Relaxed structures: Im-3m Na(100) on Fm-3m Rh2P(110)

6 cells of Na(100) on 5 of Rh2P(110), with [02-1] along [1-11]; the film is strained by +3.9% and −2.0% in the plane and −1.0% along its normal. The learned potential PET-MAD placed the film on the substrate, for up to three pairs of terminations. DFT then relaxed up to 6 Å on each side of the interface, with the rest of the substrate held and the rest of the film rigid, and the same atoms of each slab alone.

The interface (Na36P30Rh60), relaxed in r2SCAN+rVV10:
126
Lattice="-7.7754 5.498 0 -3.8877 -10.996 0 0 0 34.56" pbc="T T F"
Rh -3.888 -9.619 6.568
P -5.83 -8.245 6.594
Rh -7.775 -6.875 6.568
Rh -3.887 -6.875 6.568
Rh -7.776 -4.121 6.568
Rh -3.888 -4.121 6.568
P -9.717 -2.747 6.594
P -5.83 -2.747 6.594
P -1.942 -2.747 6.594
Rh -7.775 -1.377 6.568
Rh -3.887 -1.377 6.568
Rh -7.776 1.377 6.568
Rh -3.888 1.377 6.568
P -5.83 2.751 6.594
Rh -7.775 4.121 6.568
P -7.775 -5.497 8.435
P -3.888 -5.497 8.435
P -7.775 0.001 8.435
P -3.888 0.001 8.435
P 0 0.001 8.435
Rh -9.72 -6.866 8.48
Rh -5.832 -6.866 8.48
Rh -9.719 -4.129 8.479
Rh -5.831 -4.129 8.479
Rh -1.944 -4.129 8.479
Rh -9.72 -1.368 8.48
Rh -5.832 -1.368 8.48
Rh -1.944 -1.368 8.48
Rh -5.831 1.369 8.479
Rh -1.944 1.369 8.479
Rh -3.888 -9.624 10.39
P -5.831 -8.246 10.398
Rh -7.775 -6.871 10.39
Rh -3.887 -6.871 10.39
Rh -7.775 -4.126 10.39
Rh -3.888 -4.126 10.39
P -9.719 -2.748 10.398
P -5.831 -2.748 10.398
P -1.944 -2.748 10.398
Rh -7.775 -1.373 10.39
Rh -3.887 -1.373 10.39
Rh -7.775 1.372 10.39
Rh -3.888 1.372 10.39
P -5.831 2.75 10.398
Rh -7.775 4.125 10.39
Rh -5.834 -9.618 12.331
Rh -5.83 -6.872 12.331
P -7.775 -5.498 12.335
P -3.885 -5.495 12.331
Rh -9.72 -4.123 12.33
Rh -5.831 -4.118 12.339
Rh -1.937 -4.12 12.333
Rh -9.717 -1.377 12.332
Rh -5.83 -1.375 12.331
Rh -1.95 -1.376 12.333
P -7.774 0 12.332
P -3.889 0 12.332
P -0.003 -0.002 12.33
Rh -5.833 1.376 12.331
Rh -5.831 4.119 12.339
Rh -3.894 -9.612 14.256
P -5.831 -8.241 14.287
Rh -7.766 -6.879 14.268
Rh -3.881 -6.88 14.258
Rh -7.785 -4.116 14.268
Rh -3.877 -4.114 14.263
P -9.72 -2.755 14.286
P -5.832 -2.742 14.296
P -1.944 -2.749 14.297
Rh -7.768 -1.384 14.259
Rh -3.893 -1.383 14.271
Rh -7.769 1.383 14.27
Rh -3.893 1.384 14.26
P -5.83 2.742 14.297
Rh -7.785 4.113 14.261
Rh -9.721 -6.824 16.163
Rh -5.814 -6.824 16.186
P -7.775 -5.497 16.181
P -3.885 -5.498 16.158
Rh -9.738 -4.17 16.188
Rh -5.83 -4.171 16.163
Rh -1.938 -4.165 16.2
Rh -9.714 -1.336 16.177
Rh -5.846 -1.328 16.213
Rh -1.949 -1.332 16.201
P -7.777 0 16.157
P -3.886 0 16.159
P -0.002 0 16.152
Rh -5.816 1.327 16.214
Rh -1.947 1.336 16.18
Na -7.729 -8.133 17.814
Na -7.819 -2.863 17.816
Na -3.937 -2.743 17.808
Na -7.723 2.741 17.807
Na -3.889 -8.239 17.904
Na -2.53 -5.605 18.779
Na -1.272 0.095 18.774
Na -9.596 -5.688 18.954
Na -5.908 -5.303 18.954
Na -7.257 -0.193 19.022
Na -4.296 0.202 19.054
Na -1.95 -2.749 20.534
Na -6.728 -7.543 21.541
Na -8.851 -3.427 21.537
Na -5.206 -2.044 21.633
Na -6.468 2.066 21.62
Na -3.12 -5.662 22.002
Na -0.818 0.183 22.008
Na -3.905 -8.236 23.975
Na -9.736 -6.403 23.975
Na -5.849 -4.571 23.975
Na -1.961 -2.738 23.975
Na -7.793 -0.905 23.975
Na -3.905 0.927 23.975
Na -6.82 -7.316 26.01
Na -2.933 -5.484 26.01
Na -8.764 -3.651 26.01
Na -4.876 -1.818 26.01
Na -0.989 0.014 26.01
Na -6.82 1.847 26.01
Na -3.901 -8.235 28.134
Na -9.733 -6.402 28.134
Na -5.845 -4.57 28.134
Na -1.957 -2.737 28.134
Na -7.789 -0.904 28.134
Na -3.901 0.928 28.134

The strained slab of Im-3m Na(100) alone (Na36), relaxed in r2SCAN+rVV10:
36
Lattice="-7.7754 5.498 0 -3.8877 -10.996 0 0 0 24" pbc="T T F"
Na -6.821 -7.326 6.819
Na -2.925 -5.478 6.814
Na -8.747 -3.645 6.821
Na -4.869 -1.82 6.814
Na -0.984 -0.007 6.812
Na -6.817 1.826 6.822
Na -3.901 -8.238 8.929
Na -9.739 -6.402 8.931
Na -5.841 -4.569 8.931
Na -1.959 -2.737 8.948
Na -7.789 -0.906 8.948
Na -3.897 0.921 8.943
Na -6.818 -7.315 10.965
Na -2.934 -5.495 10.973
Na -8.76 -3.657 10.973
Na -4.872 -1.826 10.973
Na -0.984 0.013 10.976
Na -6.81 1.841 10.974
Na -3.898 -8.237 13.03
Na -9.729 -6.404 13.03
Na -5.842 -4.571 13.03
Na -1.954 -2.739 13.03
Na -7.785 -0.906 13.03
Na -3.898 0.927 13.03
Na -6.813 -7.317 15.064
Na -2.925 -5.484 15.064
Na -8.757 -3.651 15.064
Na -4.869 -1.819 15.064
Na -0.982 0.014 15.064
Na -6.813 1.847 15.064
Na -3.894 -8.235 17.188
Na -9.725 -6.403 17.188
Na -5.838 -4.57 17.188
Na -1.95 -2.737 17.188
Na -7.782 -0.905 17.188
Na -3.894 0.928 17.188
